Relaxed structures: C2/c SrGeO3(10-1) on P63mc CdSe(11-20)

1 cell of SrGeO3(10-1) on 2 of CdSe(11-20), with [010] along [1-100]; the film is strained by +4.8% and +3.7% in the plane and −2.1% along its normal. The learned potential PET-MAD placed the film on the substrate, for up to three pairs of terminations. DFT then relaxed up to 6 Å on each side of the interface, with the rest of the substrate held and the rest of the film rigid, and the same atoms of each slab alone.

The interface (44 Cd, 24 Ge, 72 O, 44 Se and 24 Sr atoms), relaxed in r2SCAN+rVV10:
208
Lattice="0 7.4971 0 -14.0974 0 0 0 0 56" pbc="T T F"
Se -13.358 2.359 6.565
Se -6.309 2.359 6.565
Se -9.834 5.131 6.565
Se -2.785 5.131 6.565
Cd -10.956 2.926 7.262
Cd -3.907 2.926 7.262
Cd -7.429 4.565 7.26
Cd -0.38 4.565 7.26
Cd -7.071 1.241 8.807
Cd -0.022 1.241 8.807
Cd -10.598 6.252 8.806
Cd -3.549 6.252 8.806
Se -9.749 1.275 8.901
Se -2.7 1.275 8.901
Se -13.274 6.218 8.9
Se -6.225 6.218 8.9
Se -13.26 2.482 11.014
Se -6.212 2.482 11.014
Se -9.737 5.013 11.015
Se -2.688 5.013 11.015
Cd -10.605 2.511 11.081
Cd -3.556 2.511 11.081
Cd -7.08 4.984 11.082
Cd -0.031 4.984 11.082
Se -9.703 1.25 13.201
Cd -7.05 1.25 13.201
Se -2.654 1.25 13.201
Cd -0.002 1.25 13.201
Se -13.227 6.248 13.201
Cd -10.575 6.248 13.201
Se -6.179 6.248 13.201
Cd -3.526 6.248 13.201
Se -13.227 2.499 15.366
Cd -10.575 2.499 15.366
Se -6.179 2.499 15.366
Cd -3.526 2.499 15.366
Se -9.703 4.998 15.366
Cd -7.05 4.998 15.366
Se -2.654 4.998 15.366
Cd -0.002 4.998 15.366
Se -9.703 1.25 17.53
Cd -7.05 1.25 17.53
Se -2.654 1.25 17.53
Cd -0.002 1.25 17.53
Se -13.227 6.248 17.53
Cd -10.575 6.248 17.53
Se -6.179 6.248 17.53
Cd -3.526 6.248 17.53
Se -13.227 2.499 19.694
Cd -10.575 2.499 19.694
Se -6.179 2.499 19.694
Cd -3.526 2.499 19.694
Se -9.703 4.998 19.694
Cd -7.05 4.998 19.694
Se -2.654 4.998 19.694
Cd -0.002 4.998 19.694
Se -9.703 1.25 21.858
Cd -7.05 1.25 21.858
Se -2.654 1.25 21.858
Cd -0.002 1.25 21.858
Se -13.227 6.248 21.858
Cd -10.575 6.248 21.858
Se -6.179 6.248 21.858
Cd -3.526 6.248 21.858
Se -6.195 2.459 24.047
Cd -3.54 2.531 23.994
Se -9.721 4.941 24.008
Cd -14.085 4.976 23.989
Cd -7.075 4.957 23.963
Se -2.642 5.021 24.007
Cd -10.584 2.434 24.056
Se -13.241 2.467 24.059
Se -13.18 6.241 26.144
Se -6.173 6.197 26.133
Se -9.755 1.118 26.193
Cd -7.11 1.179 26.203
Cd -0.019 1.225 26.249
Se -2.67 1.336 26.174
Cd -3.492 6.3 26.167
Cd -10.511 6.052 26.29
Cd -7.393 4.52 27.704
Cd -0.338 4.621 27.741
Cd -3.593 2.868 28.109
Cd -10.667 2.405 28.33
Se -6.192 2.339 28.393
Se -2.693 5.322 28.415
Se -13.333 2.406 28.502
Se -9.784 4.887 28.506
O -9.916 1.158 30.016
O -2.868 2.401 30.148
Sr -0.68 1.539 31.176
Sr -7.701 2.051 31.158
Ge -10.77 0.409 31.311
Ge -3.727 3.166 31.425
O -10.689 6.125 31.491
O -3.674 4.952 31.562
O -1.287 6.816 31.73
O -12.414 0.715 31.779
O -8.32 4.248 31.761
O -5.374 2.854 31.879
Ge -9.709 4.978 32.469
Ge -2.655 6.105 32.492
Sr -6.109 5.397 32.637
Sr -13.158 5.671 32.611
O -9.758 1.062 32.686
O -2.722 2.519 32.796
O -7.064 0.52 33.23
O -0.004 3.044 33.25
O -10.974 4.174 33.343
O -3.908 6.907 33.384
O -1.776 5.142 33.744
O -8.863 5.952 33.741
Ge -8.666 0.229 33.848
Ge -1.586 3.372 33.901
Sr -4.845 1.573 34.086
Sr -11.876 1.98 34.062
O -12.66 6.778 34.632
O -5.581 4.336 34.67
O -9.38 0.569 35.367
O -2.275 3.086 35.438
Sr -10.279 5.454 35.855
Sr -3.271 5.626 35.853
Ge -6.456 3.983 36.104
Ge -13.521 7.077 36.092
O -6.361 2.185 36.247
O -13.428 1.38 36.263
O -4.196 0.42 36.405
O -11.264 3.202 36.422
O -8.085 4.331 36.563
O -1.029 6.643 36.564
Ge -5.436 1.119 37.374
Sr -8.965 1.79 37.374
Sr -1.915 1.785 37.375
Ge -12.488 2.452 37.377
O -5.445 4.754 37.392
O -12.477 6.315 37.355
O -2.797 4.424 38.184
O -9.836 6.739 38.182
O -6.659 0.37 38.332
O -13.727 3.155 38.346
O -11.563 1.386 38.503
O -4.501 2.195 38.486
Ge -11.466 7.084 38.643
Ge -4.402 3.994 38.658
Sr -0.557 5.447 38.893
Sr -7.645 5.617 38.894
O -1.464 0.605 39.447
O -8.548 3.06 39.404
O -5.279 4.263 40.116
O -12.358 6.708 40.069
Sr -6.182 1.705 40.625
Sr -13.271 1.878 40.623
Ge -2.359 0.235 40.873
Ge -9.424 3.329 40.861
O -9.331 5.128 41.033
O -2.264 5.933 41.017
O -0.099 4.168 41.175
O -7.167 6.951 41.191
O -3.988 0.582 41.333
O -11.029 2.894 41.334
O -8.381 2.566 42.124
Ge -1.34 4.867 42.144
Sr -11.915 5.534 42.144
Sr -4.868 5.539 42.143
Ge -8.392 6.2 42.147
O -1.348 1.005 42.161
O -12.797 0.675 42.954
O -5.739 2.991 42.952
O -2.562 4.119 43.102
O -9.63 6.904 43.116
O -7.467 5.134 43.273
O -0.404 5.944 43.256
Ge -0.305 0.246 43.428
Ge -7.369 3.335 43.413
Sr -10.557 1.699 43.662
Sr -3.548 1.868 43.663
O -11.565 4.207 44.076
O -4.524 6.859 44.079
O -1.148 0.523 44.898
O -8.22 3.01 44.868
Sr -1.898 5.33 45.475
Sr -8.958 5.733 45.473
Ge -12.189 3.936 45.642
Ge -5.145 7.121 45.648
O -4.989 1.399 45.809
O -12.023 2.162 45.804
O -9.882 0.403 46.15
O -2.846 3.16 46.135
O -13.765 4.289 46.301
O -6.72 6.765 46.306
O -11.007 4.76 46.709
O -3.956 6.301 46.708
Sr -0.642 1.599 46.908
Sr -7.694 1.964 46.901
Ge -11.127 1.204 47.049
Ge -4.083 2.362 47.045
O -12.493 0.474 47.801
O -5.449 3.095 47.798
O -8.462 4.468 47.856
O -1.416 6.591 47.861
O -3.061 1.252 48.016
O -10.109 2.316 48.022
Ge -10.14 4.12 48.215
Ge -3.093 6.945 48.215
Sr -6.049 5.3 48.318
Sr -13.094 5.763 48.311
O -11.164 4.744 49.406
O -4.118 6.326 49.406

The strained slab of C2/c SrGeO3(10-1) alone (24 Ge, 72 O and 24 Sr atoms), relaxed in r2SCAN+rVV10:
120
Lattice="0 7.4971 0 -14.0974 0 0 0 0 33.6" pbc="T T F"
O -9.665 0.982 7.162
O -2.62 2.611 7.157
Sr -0.702 1.581 8.248
Sr -7.745 2.015 8.244
Ge -10.704 0.381 8.355
Ge -3.656 3.215 8.352
O -3.682 5.016 8.547
O -10.731 6.076 8.553
O -12.38 0.743 8.714
O -5.33 2.858 8.719
O -8.36 4.219 8.763
O -1.312 6.871 8.767
Ge -9.718 4.96 9.523
Ge -2.673 6.131 9.522
Sr -13.16 5.718 9.648
Sr -6.109 5.374 9.655
O -9.845 1.023 9.865
O -2.79 2.571 9.858
O -7.078 0.556 10.253
O -0.033 3.046 10.26
O -10.963 4.173 10.44
O -3.925 6.918 10.43
O -1.772 5.167 10.758
O -8.803 5.924 10.751
Ge -8.652 0.202 10.92
Ge -1.61 3.395 10.925
Sr -4.848 1.599 11.087
Sr -11.911 1.995 11.086
O -5.576 4.313 11.688
O -12.649 6.806 11.661
O -9.268 0.453 12.493
O -2.235 3.126 12.491
Sr -10.253 5.459 12.897
Sr -3.245 5.631 12.895
Ge -6.43 3.989 13.146
Ge -13.495 7.082 13.133
O -13.402 1.385 13.305
O -6.335 2.19 13.289
O -4.17 0.425 13.447
O -11.238 3.207 13.464
O -8.059 4.336 13.605
O -1.003 6.648 13.606
Ge -5.41 1.124 14.416
Sr -8.939 1.796 14.416
Sr -1.889 1.79 14.417
Ge -12.463 2.457 14.419
O -5.419 4.759 14.434
O -12.451 6.32 14.397
O -2.771 4.429 15.226
O -9.81 6.745 15.224
O -6.633 0.376 15.374
O -13.701 3.161 15.388
O -11.538 1.391 15.545
O -4.475 2.201 15.528
Ge -4.376 4 15.7
Ge -11.44 7.089 15.685
Sr -0.531 5.453 15.935
Sr -7.619 5.622 15.936
O -8.522 3.065 16.446
O -1.438 0.61 16.489
O -12.332 6.714 17.111
O -5.253 4.268 17.158
Sr -6.156 1.71 17.667
Sr -13.245 1.883 17.665
Ge -2.333 0.24 17.916
Ge -9.398 3.334 17.903
O -9.305 5.134 18.075
O -2.238 5.939 18.059
O -0.073 4.174 18.217
O -7.141 6.956 18.233
O -3.962 0.588 18.375
O -11.003 2.9 18.376
O -1.323 1.011 19.203
O -8.355 2.572 19.166
Ge -1.314 4.872 19.185
Sr -11.889 5.539 19.186
Sr -4.842 5.544 19.185
Ge -8.366 6.206 19.189
O -12.772 0.681 19.996
O -5.713 2.996 19.994
O -2.537 4.124 20.143
O -9.604 6.909 20.158
O -7.441 5.14 20.315
O -0.378 5.949 20.298
Ge -0.28 0.251 20.47
Ge -7.343 3.341 20.454
Sr -10.531 1.704 20.704
Sr -3.522 1.874 20.705
O -11.539 4.212 21.118
O -4.498 6.865 21.121
O -1.122 0.529 21.94
O -8.195 3.016 21.91
Sr -1.872 5.335 22.517
Sr -8.932 5.739 22.515
Ge -12.164 3.941 22.684
Ge -5.12 7.126 22.69
O -11.997 2.168 22.846
O -4.964 1.405 22.851
O -9.856 0.409 23.192
O -2.82 3.166 23.177
O -13.739 4.294 23.343
O -6.694 6.77 23.348
O -3.93 6.307 23.75
O -10.981 4.765 23.751
Sr -7.668 1.97 23.943
Sr -0.617 1.604 23.95
Ge -11.101 1.21 24.091
Ge -4.057 2.367 24.087
O -12.467 0.479 24.843
O -5.423 3.1 24.84
O -8.436 4.473 24.898
O -1.39 6.597 24.903
O -3.035 1.257 25.058
O -10.083 2.321 25.063
Ge -10.114 4.125 25.257
Ge -3.067 6.95 25.256
Sr -6.023 5.306 25.36
Sr -13.069 5.768 25.352
O -11.138 4.749 26.448
O -4.092 6.331 26.448
